Relaxed structures from a DFT study of a regular O atom near the interface of amorphous HfO2 on amorphous In3GaZn2O8

They can include metastable forms and reference structures, such as a clean host or a free molecule. Learned potentials proposed many of the starting structures, and made any amorphous part.

A reaction's end (Ga10HHf40In30O160Zn20, charge +1), relaxed in r2SCAN:
261
Lattice="11 0 0 0 11 0 0 0 26.6804" pbc="T T T"
O 7.907 0.918 0.021
O 4.261 5.564 0.244
In 1.755 9.223 0.25
O 5.113 10.86 0.486
Ga 0.912 4.078 0.729
O 3.485 8.156 0.687
In 9.622 1.86 0.947
O 10.538 5.378 0.9
Zn 5.166 1.724 1.117
O 0.431 7.764 1.097
O 7 5.311 1.495
Zn 6.945 7.446 1.499
O 7.409 9.583 1.498
O 8.889 7.322 1.595
In 9.642 9.387 1.79
O 0.606 2.609 1.905
O 0.726 10.182 1.884
In 1.875 0.938 1.995
O 1.96 5.018 2.008
In 4.833 9.449 1.996
In 3.679 6.407 2.071
Zn 7.262 0.343 2.341
O 3.614 2.114 2.371
In 8.917 5.251 2.357
Ga 0.755 6.442 2.396
O 9.258 0.392 2.473
O 6.456 2.225 2.529
Zn 5.983 4.064 2.508
O 9.156 3.182 2.75
O 5.364 7.555 2.75
O 3.13 10.385 2.926
O 2.155 7.326 3.249
Zn 3.065 3.73 3.313
O 4.62 4.97 3.463
O 5.786 10.666 3.545
O 10.537 5.914 3.668
In 1.546 9.214 3.71
Zn 4.255 0.827 3.832
O 10.281 9.069 3.881
Zn 7.793 2.413 3.987
In 0.019 3.371 3.976
O 0.715 1.251 4.237
O 7.91 5.605 4.243
In 9.966 0.106 4.521
In 5.768 6.556 4.667
In 9.251 7.361 4.68
O 1.886 3.894 4.798
O 7.283 8.083 4.823
O 8.018 0.661 4.94
In 6.645 9.918 5.341
O 3.509 1.337 5.472
O 9.802 3.632 5.624
O 7.059 3.081 5.677
O 3.845 6.896 5.677
O 1.852 9.258 5.76
Ga 8.095 4.636 5.859
In 1.549 1.191 6.222
In 2.615 5.248 6.218
O 4.744 9.699 6.332
O 6.324 5.498 6.365
O 10.683 0.049 6.514
Ga 3.362 8.449 6.537
O 9.887 7.957 6.555
Ga 4.258 0.406 6.897
Zn 5.502 3.581 6.881
In 7.63 1.417 6.968
Zn 0.327 9.174 6.981
O 7.469 10.343 7.21
O 5.566 1.565 7.41
O 8.837 5.319 7.432
O 3.824 4.225 7.507
O 1.011 5.541 7.451
In 10.58 3.983 7.664
O 2.726 0.307 7.882
O 0.86 2.272 7.918
Ga 9.144 7.059 7.941
O 9.082 2.328 8.079
Zn 6.36 6.063 8.174
O 2.854 8.091 8.28
In 10.323 0.584 8.562
O 7.534 7.556 8.747
O 6.334 4.083 8.8
O 0.499 9.764 8.859
Zn 1.462 6.725 8.961
In 7.027 9.678 9.104
O 10.418 7.028 9.281
Zn 5.413 1.315 9.424
Zn 2.131 1.955 9.357
In 2.635 9.816 9.512
In 4.309 4.465 9.563
O 4.966 10.381 9.591
O 7.284 1.198 9.694
O 9.056 10.034 9.73
In 8.016 3.36 9.75
O 10.043 4.25 9.794
O 5.269 6.434 9.816
O 3.985 2.447 9.889
O 2.639 5.653 10.23
Ga 10.513 8.803 10.257
O 10.433 1.212 10.516
O 2.308 0.468 10.737
O 1.34 8.022 10.713
Ga 9.798 5.916 10.778
In 7.001 7.068 11.007
In 3.743 7.225 11.059
In 8.531 0.57 11.248
O 1.651 2.976 11.194
O 8.001 5.266 11.163
O 6.642 9.1 11.175
O 9.164 7.669 11.328
In 10.602 3.045 11.585
O 3.538 9.171 11.608
Ga 5.144 10.139 11.563
O 8.49 2.698 11.766
Zn 0.76 0.398 11.851
In 3.553 1.933 11.935
O 4.049 4.09 12.085
In 2.024 4.809 12.111
O 10.802 9.705 12.076
O 5.429 0.902 12.227
O 10.862 5.253 12.182
O 5.362 6.788 12.527
In 1.34 8.365 12.792
Zn 8.053 4.225 12.898
O 8.067 10.714 13.046
In 9.12 8.807 13.095
O 10.811 1.528 13.156
Ga 4.979 5.124 13.248
O 2.55 6.602 13.227
O 2.6 1.014 13.578
O 5.2 9.875 13.688
O 6.395 4.121 13.788
O 10.7 7.527 13.884
O 1.223 3.951 13.969
Zn 5.851 8.06 13.979
O 7.704 7.704 14.051
Hf 6.351 0.444 14.207
Zn 3.372 10.386 14.342
O 9.19 4.623 14.417
Hf 10.971 5.613 14.382
Zn 9.758 0.75 14.668
Hf 1.17 2.056 14.691
O 2.223 8.794 14.697
O 4.307 5.314 14.991
O 5.185 1.956 15.084
Hf 3.125 6.996 15.339
O 8.062 0.471 15.395
O 0.461 10.973 15.384
Zn 8.274 6.733 15.554
O 10.417 2.457 15.677
O 4.876 7.998 15.671
Hf 5.805 3.919 15.754
O 1.476 5.935 15.863
O 2.444 2.41 16.239
O 5.847 10.802 16.194
O 9.983 5.983 16.268
O 3.101 10.752 16.301
O 7.469 2.832 16.382
Hf 9.237 3.895 16.433
O 6.933 5.476 16.375
Hf 1.347 9.767 16.652
Hf 4.328 1.245 16.842
O 7.621 7.975 17.034
Hf 5.792 8.966 17.195
Hf 7.762 0.945 17.316
O 4.66 3.432 17.344
O 2.501 7.856 17.319
O 10.784 8.322 17.373
O 0.109 4.144 17.615
Hf 0.616 6.45 17.664
O 9.458 10.717 17.651
Hf 1.99 3.347 17.919
O 8.594 4.673 18.231
O 5.927 1.304 18.33
O 9.211 2.104 18.274
Hf 7.035 6.045 18.335
Hf 9.015 8.843 18.316
O 5.282 7.412 18.421
O 4.475 9.918 18.542
O 7.206 10.05 18.527
O 1.264 10.693 18.474
O 3.347 1.921 18.683
O 2.162 5.212 18.741
O 0.869 2.161 19.131
Hf 10.454 0.599 19.223
Hf 3.547 8.167 19.308
Hf 5.224 3.023 19.439
Hf 10.015 3.703 19.445
O 5.944 4.85 19.359
O 10.639 5.898 19.524
O 8.301 7.222 19.482
O 1.429 7.738 19.737
O 9.972 9.532 19.991
Hf 2.493 0.679 20.062
Hf 5.898 10.714 20.052
O 6.788 2.469 20.545
Hf 1.487 5.806 20.64
O 4.504 1.054 20.738
O 9.809 1.969 20.739
O 3.589 6.632 20.659
O 2.715 9.713 20.688
O 8.689 4.514 20.764
O 0.63 0.213 20.997
O 0.484 4.02 21.048
O 5.105 9.071 20.963
O 4.241 3.707 21.145
Hf 9.22 6.377 21.114
Hf 0.674 9.139 21.14
O 7.341 10.713 21.389
O 2.292 1.933 21.703
O 0.019 7.04 21.873
Hf 7.455 3.505 22.035
Hf 0.33 2.16 22.071
O 8.003 7.659 22.102
Hf 4.367 5.509 22.164
O 6.368 5.24 22.347
Hf 4.132 2.143 22.624
O 2.198 5.789 22.566
Hf 3.901 9.115 22.591
Hf 8.189 9.588 22.691
O 1.916 8.677 22.796
O 10.208 9.426 22.82
O 4.137 0.02 23.111
O 8.787 5.38 23.122
O 6.109 2.439 23.309
O 4.824 7.32 23.328
O 8.786 2.648 23.382
O 3.909 4.144 23.642
O 0.609 0.7 23.737
Hf 1.087 7.059 23.702
O 0.426 3.261 23.802
Hf 7.204 6.625 23.774
O 7.252 8.678 24.266
O 8.583 10.972 24.293
H 2.756 5.641 24.408
Hf 9.727 4.183 24.547
O 3.289 1.878 24.577
Hf 10.464 10.314 24.714
Hf 7.393 1.792 24.828
O 6.122 0.157 24.899
O 10.838 5.959 24.866
O 3.777 9.147 24.86
O 5.757 5.659 25.004
O 2.621 6.419 24.987
Hf 4.135 0.082 25.248
O 0.559 8.539 25.229
Hf 1.202 1.913 25.276
O 8.329 6.34 25.528
Hf 4.128 3.983 25.61
Hf 4.509 7.302 25.61
O 8.143 3.522 25.681
Hf 7.249 9.878 26.091
O 10.859 0.606 26.225
O 5.53 2.73 26.174
O 10.684 3.14 26.189
O 9.28 9.164 26.238
O 2.279 3.487 26.288
Zn 7.024 4.947 26.321
Hf 10.017 7.122 26.375
O 2.409 0.287 26.49
O 6.069 8.17 26.521

A reaction's end (Ga10HHf40In30O160Zn20, charge +1), relaxed in r2SCAN:
261
Lattice="11 0 0 0 11 0 0 0 26.6804" pbc="T T T"
In 1.702 9.291 0.274
O 4.205 5.735 0.369
O 5.07 0.021 0.536
Ga 0.88 4.098 0.731
O 3.457 8.304 0.819
O 10.53 5.396 0.909
In 9.659 1.837 0.956
Zn 5.079 1.913 1.06
O 0.436 7.784 1.127
O 6.989 5.333 1.44
Zn 6.95 7.444 1.532
O 7.459 9.682 1.504
O 8.888 7.347 1.597
In 9.635 9.398 1.813
O 0.603 2.624 1.893
O 0.716 10.22 1.925
O 1.936 5.038 2.029
In 4.864 9.553 2.028
In 1.874 0.969 2.076
In 3.648 6.482 2.216
Zn 7.247 0.442 2.302
In 8.886 5.267 2.335
O 3.589 2.17 2.416
Ga 0.727 6.451 2.415
O 9.263 0.423 2.488
O 6.44 2.288 2.501
Zn 5.949 4.131 2.495
O 9.156 3.208 2.752
O 5.374 7.627 2.789
O 3.133 10.432 2.992
Zn 3.04 3.78 3.334
O 2.092 7.329 3.338
O 4.614 5.012 3.514
O 5.808 10.741 3.564
O 10.506 5.905 3.674
In 1.544 9.247 3.739
Zn 4.28 0.904 3.848
O 10.277 9.092 3.901
Zn 7.772 2.45 3.976
In -0.001 3.422 3.981
O 0.717 1.29 4.238
O 7.887 5.626 4.237
In 9.964 0.141 4.525
In 5.786 6.596 4.697
In 9.253 7.374 4.686
O 1.863 3.93 4.821
O 7.298 8.116 4.845
O 8.024 0.705 4.947
In 6.658 9.956 5.343
O 3.514 1.379 5.492
O 9.786 3.649 5.635
O 7.044 3.105 5.675
O 3.849 6.923 5.683
O 1.86 9.287 5.785
Ga 8.085 4.656 5.861
In 1.552 1.22 6.226
In 2.615 5.279 6.232
O 4.754 9.721 6.336
O 6.326 5.518 6.379
O 10.692 0.066 6.513
O 9.894 7.962 6.562
Ga 3.37 8.474 6.55
Ga 4.258 0.424 6.904
Zn 5.493 3.594 6.88
In 7.632 1.445 6.967
Zn 0.326 9.187 6.987
O 7.486 10.367 7.213
O 5.571 1.579 7.416
O 8.831 5.331 7.439
O 3.822 4.244 7.512
O 1.006 5.56 7.461
In 10.578 3.998 7.668
O 2.726 0.322 7.888
O 0.858 2.288 7.923
Ga 9.141 7.07 7.945
O 9.085 2.338 8.085
Zn 6.36 6.067 8.188
O 2.862 8.098 8.29
In 10.322 0.588 8.559
O 7.53 7.567 8.749
O 6.332 4.084 8.804
O 0.501 9.769 8.866
Zn 1.459 6.736 8.973
In 7.027 9.689 9.099
O 10.409 7.034 9.289
Zn 5.418 1.324 9.427
Zn 2.13 1.959 9.357
In 2.638 9.825 9.512
In 4.308 4.467 9.569
O 4.967 10.39 9.585
O 7.287 1.199 9.696
O 9.057 10.032 9.73
In 8.016 3.362 9.752
O 10.046 4.254 9.797
O 5.266 6.434 9.821
O 3.985 2.449 9.889
O 2.637 5.655 10.234
Ga 10.509 8.804 10.262
O 10.436 1.206 10.515
O 2.308 0.471 10.739
O 1.328 8.016 10.72
Ga 9.795 5.916 10.78
In 7.001 7.07 11.002
In 3.742 7.224 11.066
In 8.534 0.565 11.245
O 1.651 2.976 11.193
O 7.998 5.264 11.158
O 6.638 9.1 11.168
O 9.156 7.666 11.338
In 10.604 3.039 11.581
O 3.536 9.174 11.595
Ga 5.143 10.139 11.555
Zn 0.76 0.385 11.847
O 8.495 2.693 11.763
In 3.555 1.929 11.934
O 4.047 4.084 12.083
In 2.022 4.806 12.111
O 10.795 9.698 12.088
O 5.431 0.897 12.227
O 10.855 5.248 12.187
O 5.368 6.781 12.525
In 1.327 8.349 12.797
Zn 8.049 4.218 12.886
O 8.061 10.703 13.035
In 9.114 8.795 13.11
O 10.816 1.518 13.15
Ga 4.975 5.119 13.245
O 2.569 6.6 13.213
O 2.602 1.002 13.575
O 5.195 9.862 13.676
O 6.396 4.12 13.779
O 10.692 7.508 13.891
O 1.213 3.94 13.962
Zn 5.851 8.052 13.971
O 7.702 7.694 14.077
Hf 6.356 0.419 14.203
Zn 3.367 10.366 14.333
O 9.166 4.605 14.421
Hf 10.947 5.59 14.379
Zn 9.763 0.734 14.655
Hf 1.176 2.043 14.684
O 2.216 8.777 14.695
O 4.298 5.285 14.988
O 5.18 1.927 15.079
Hf 3.123 6.973 15.329
O 8.078 0.403 15.39
O 0.468 10.965 15.38
Zn 8.236 6.684 15.572
O 10.416 2.435 15.66
Hf 5.811 3.892 15.739
O 4.873 7.975 15.659
O 1.459 5.924 15.839
O 2.468 2.414 16.225
O 5.849 10.763 16.177
O 7.471 2.778 16.345
O 9.962 5.941 16.279
O 3.097 10.729 16.294
Hf 9.223 3.853 16.431
O 6.899 5.441 16.423
Hf 1.333 9.743 16.645
Hf 4.335 1.2 16.831
O 7.621 7.918 17.055
Hf 5.808 8.923 17.184
Hf 7.782 0.89 17.303
O 2.507 7.835 17.306
O 4.734 3.425 17.376
O 10.785 8.286 17.355
O 0.083 4.09 17.608
Hf 0.592 6.405 17.643
O 9.476 10.658 17.657
Hf 1.969 3.299 17.917
O 8.534 4.597 18.239
O 5.942 1.253 18.309
O 9.222 2.05 18.252
Hf 9.023 8.782 18.324
Hf 6.995 5.996 18.404
O 5.274 7.37 18.395
O 4.494 9.882 18.527
O 7.224 10.01 18.513
O 1.276 10.649 18.473
O 3.357 1.881 18.655
O 2.135 5.172 18.678
O 0.878 2.103 19.132
Hf 10.46 0.54 19.233
Hf 3.514 8.142 19.245
Hf 5.249 2.966 19.403
Hf 10.003 3.659 19.434
O 10.627 5.87 19.494
O 8.284 7.168 19.498
O 5.879 4.889 19.578
O 1.42 7.723 19.726
O 9.983 9.454 19.999
Hf 5.923 10.687 20.035
Hf 2.489 0.667 20.066
O 6.825 2.433 20.497
O 3.584 6.554 20.483
Hf 1.497 5.775 20.599
O 4.516 1.004 20.713
O 9.797 1.934 20.717
O 8.7 4.502 20.745
O 2.717 9.691 20.712
O 0.618 0.163 21
O 4.139 3.558 21.02
O 0.476 3.979 21.018
O 5.129 9.061 20.96
Hf 9.276 6.344 21.14
Hf 0.675 9.07 21.181
O 7.366 10.666 21.385
O 2.284 1.87 21.729
Hf 4.484 5.342 21.845
O 0.097 6.957 21.892
Hf 7.529 3.431 22.001
Hf 0.306 2.137 22.079
O 8.013 7.595 22.118
O 6.434 5.149 22.41
O 2.336 5.655 22.441
Hf 3.879 9.196 22.517
Hf 4.144 2.128 22.642
Hf 8.185 9.515 22.685
O 1.954 8.574 22.814
O 10.205 9.387 22.8
O 4.716 7.263 23.025
O 4.162 0.048 23.13
O 8.889 5.359 23.09
O 6.204 2.32 23.237
O 8.934 2.582 23.295
O 4.111 4.09 23.496
H 4.045 6.88 23.648
O 0.618 0.675 23.732
Hf 1.367 6.844 23.746
O 0.46 3.254 23.801
Hf 7.282 6.555 23.831
O 7.224 8.621 24.28
O 8.612 10.893 24.277
Hf 9.757 4.208 24.549
O 3.265 1.881 24.576
Hf 7.539 1.705 24.688
Hf 10.524 10.243 24.687
O 3.86 9.15 24.843
O 6.144 0.194 24.942
O 0.001 5.899 24.913
O 2.968 6.395 24.866
O 5.739 5.89 25.066
O 0.609 8.497 25.237
Hf 4.143 0.103 25.272
Hf 1.2 1.903 25.269
O 8.046 3.529 25.471
Hf 3.904 4.342 25.48
O 8.452 6.251 25.492
Hf 4.489 7.426 25.877
Hf 7.318 9.908 26.097
O 10.867 0.559 26.203
O 10.624 3.12 26.192
O 2.182 3.6 26.2
O 9.31 9.142 26.221
O 5.308 3.2 26.326
Zn 6.784 4.704 26.32
Hf 10.077 7.115 26.351
O 2.405 0.303 26.49
O 7.953 0.973 26.645
O 6.1 8.314 26.641

A reaction's end (Ga10HHf40In30O160Zn20, charge +1), relaxed in r2SCAN:
261
Lattice="11 0 0 0 11 0 0 0 26.6804" pbc="T T T"
In 1.669 9.264 0.242
O 4.318 5.694 0.274
O 4.973 0.006 0.525
O 3.447 8.256 0.657
Ga 0.736 4.068 0.777
In 9.551 1.806 0.941
O 10.443 5.389 0.906
Zn 4.99 1.866 1.125
O 0.399 7.764 1.102
Zn 6.875 7.393 1.418
O 7.312 9.626 1.421
O 6.954 5.293 1.469
O 8.825 7.346 1.556
In 9.552 9.38 1.768
O 0.493 2.595 1.925
O 0.644 10.204 1.881
O 1.895 5.038 1.974
In 4.802 9.504 1.974
In 1.798 0.953 2.051
In 3.633 6.477 2.063
Zn 7.152 0.388 2.252
O 3.499 2.151 2.442
In 8.848 5.27 2.351
Ga 0.709 6.456 2.409
O 9.157 0.375 2.467
O 6.388 2.262 2.499
Zn 5.908 4.105 2.547
O 5.335 7.599 2.726
O 9.082 3.192 2.761
O 3.07 10.399 2.934
Zn 2.977 3.802 3.311
O 2.11 7.342 3.258
O 4.548 5.024 3.474
O 5.738 10.705 3.538
O 10.476 5.931 3.663
In 1.483 9.228 3.704
Zn 4.193 0.841 3.845
O 10.222 9.077 3.869
Zn 7.71 2.416 3.974
In 10.94 3.374 3.991
O 0.657 1.248 4.237
O 7.853 5.626 4.242
In 9.901 0.107 4.512
In 5.723 6.595 4.666
In 9.197 7.376 4.681
O 1.803 3.936 4.801
O 7.238 8.113 4.831
O 7.971 0.689 4.952
In 6.602 9.953 5.331
O 3.456 1.354 5.489
O 9.749 3.652 5.643
O 7.011 3.1 5.678
O 3.798 6.919 5.667
O 1.808 9.294 5.754
Ga 8.047 4.655 5.863
In 1.502 1.163 6.226
In 2.579 5.264 6.221
O 4.704 9.722 6.319
O 6.285 5.528 6.366
O 10.628 0.048 6.51
Ga 3.32 8.475 6.523
O 9.86 7.952 6.553
Ga 4.222 0.423 6.904
Zn 5.466 3.598 6.878
In 7.598 1.437 6.977
Zn 0.288 9.178 6.983
O 7.428 10.359 7.211
O 5.533 1.578 7.413
O 8.797 5.322 7.447
O 3.795 4.244 7.509
O 0.985 5.547 7.468
In 10.556 3.987 7.664
O 2.698 0.306 7.899
O 0.833 2.265 7.92
Ga 9.13 7.057 7.947
O 9.06 2.337 8.084
Zn 6.346 6.073 8.181
O 2.825 8.101 8.262
In 10.296 0.589 8.562
O 6.318 4.091 8.798
O 7.524 7.561 8.757
O 0.477 9.774 8.856
Zn 1.461 6.733 8.971
In 7.006 9.675 9.101
Zn 2.124 1.942 9.35
O 10.408 7.034 9.284
Zn 5.395 1.309 9.423
In 2.619 9.802 9.523
In 4.299 4.471 9.563
O 4.947 10.378 9.604
O 7.266 1.218 9.694
O 9.037 10.038 9.732
In 8.003 3.373 9.754
O 10.04 4.253 9.796
O 5.269 6.435 9.839
O 3.974 2.45 9.888
O 2.642 5.667 10.239
Ga 10.503 8.81 10.258
O 10.423 1.209 10.519
O 2.312 0.461 10.747
O 1.337 8.045 10.705
Ga 9.805 5.919 10.779
In 7.01 7.075 11.013
In 3.763 7.213 11.11
In 8.509 0.575 11.239
O 1.656 2.97 11.197
O 8.008 5.269 11.165
O 6.637 9.102 11.173
O 9.168 7.672 11.338
In 10.606 3.043 11.577
O 3.535 9.165 11.636
Ga 5.142 10.135 11.578
Zn 0.754 0.4 11.837
O 8.497 2.7 11.768
In 3.566 1.925 11.935
O 4.066 4.089 12.086
In 2.039 4.803 12.107
O 10.808 9.71 12.083
O 5.441 0.894 12.24
O 10.879 5.254 12.178
O 5.402 6.787 12.558
In 1.373 8.389 12.789
Zn 8.077 4.229 12.898
O 8.069 10.711 13.035
In 9.141 8.812 13.105
O 10.849 1.533 13.162
Ga 5.007 5.113 13.25
O 2.599 6.615 13.201
O 2.651 1.019 13.607
O 5.226 9.863 13.699
O 6.423 4.112 13.791
O 10.736 7.534 13.876
O 1.258 3.961 13.971
Zn 5.882 8.055 14.027
O 7.737 7.714 14.076
Hf 6.391 0.416 14.22
O 9.222 4.626 14.406
Hf 0.001 5.621 14.368
Zn 3.411 10.386 14.378
Zn 9.812 0.748 14.672
Hf 1.215 2.063 14.692
O 2.256 8.799 14.705
O 4.352 5.31 14.997
O 5.231 1.945 15.092
Hf 3.182 7.002 15.325
O 0.538 0.001 15.398
O 8.13 0.396 15.399
Zn 8.306 6.732 15.569
O 10.45 2.447 15.674
O 4.916 8.009 15.722
Hf 5.856 3.906 15.756
O 1.521 5.951 15.831
O 2.501 2.388 16.246
O 5.885 10.775 16.203
O 7.525 2.797 16.349
O 10.023 5.969 16.26
Hf 9.27 3.888 16.413
O 6.999 5.442 16.388
O 3.181 10.703 16.364
Hf 1.374 9.767 16.668
Hf 4.385 1.234 16.836
O 7.67 7.949 17.062
Hf 7.861 0.914 17.309
O 2.55 7.836 17.308
O 10.853 8.287 17.334
Hf 5.876 8.97 17.273
O 4.712 3.442 17.369
O 0.17 4.127 17.591
Hf 0.647 6.402 17.636
O 9.589 10.686 17.66
Hf 2.036 3.303 17.932
O 8.656 4.636 18.219
O 5.994 1.311 18.298
O 9.251 2.054 18.306
Hf 9.107 8.816 18.32
Hf 7.1 6.011 18.359
O 5.323 7.338 18.405
O 7.307 10.072 18.504
O 1.406 10.623 18.518
O 3.408 1.881 18.697
O 2.229 5.197 18.717
O 4.649 9.831 18.759
O 0.9 2.105 19.085
Hf 3.526 8.11 19.177
Hf 10.528 0.526 19.295
Hf 5.241 2.999 19.428
Hf 10.089 3.657 19.427
O 6.083 4.783 19.459
O 10.704 5.872 19.502
O 8.374 7.182 19.467
O 1.492 7.724 19.753
O 10.159 9.402 19.943
Hf 2.632 0.586 20.098
Hf 6.237 10.99 20.146
O 6.822 2.275 20.503
Hf 1.553 5.777 20.62
O 3.72 6.694 20.611
O 9.922 1.95 20.742
O 8.749 4.476 20.741
O 4.581 1.076 20.78
O 2.985 9.613 20.774
O 0.767 0.126 21.02
O 0.551 4.002 21.012
O 8.001 10.893 21.017
O 4.3 3.719 21.135
Hf 9.341 6.346 21.117
Hf 0.763 9.047 21.237
O 2.347 1.945 21.662
O 5.844 9.601 21.66
Hf 7.484 3.455 21.942
O 0.15 6.96 21.898
O 8.066 7.634 22.032
Hf 0.4 2.149 22.081
Hf 4.436 5.548 22.103
O 6.451 5.195 22.424
O 2.342 5.639 22.49
Hf 8.043 9.603 22.489
Hf 4.055 9.211 22.646
Hf 4.133 2.205 22.671
O 10.136 9.386 22.729
O 2.033 8.55 22.849
O 8.945 5.439 23.051
O 3.999 0.134 23.18
O 6.171 2.329 23.21
O 8.827 2.675 23.274
O 4.843 7.327 23.315
O 0.588 0.658 23.706
O 4.182 4.158 23.662
O 0.396 3.248 23.814
Hf 7.376 6.655 23.752
Hf 1.364 6.856 23.79
O 8.538 10.937 24.146
O 7.293 8.656 24.226
H 5.549 5.03 24.3
O 3.197 2.002 24.615
Hf 9.682 4.235 24.552
Hf 10.424 10.217 24.595
Hf 7.492 1.694 24.664
O 3.818 9.224 24.841
O 6.071 0.189 24.909
O 10.967 5.889 24.919
O 5.874 5.665 24.985
O 2.805 6.238 25.023
O 0.55 8.494 25.202
Hf 4.062 0.191 25.283
Hf 1.073 1.865 25.289
O 8.441 6.246 25.446
O 7.996 3.501 25.494
Hf 3.697 4.226 25.617
Hf 4.443 7.379 25.57
Hf 7.24 9.85 26.014
O 10.742 0.538 26.151
O 10.521 3.103 26.196
O 9.249 9.146 26.181
O 2.052 3.453 26.345
Hf 10.039 7.115 26.33
O 5.203 3.123 26.371
Zn 6.697 4.522 26.437
O 2.304 0.319 26.471
O 6.077 8.153 26.454
O 7.878 0.93 26.608
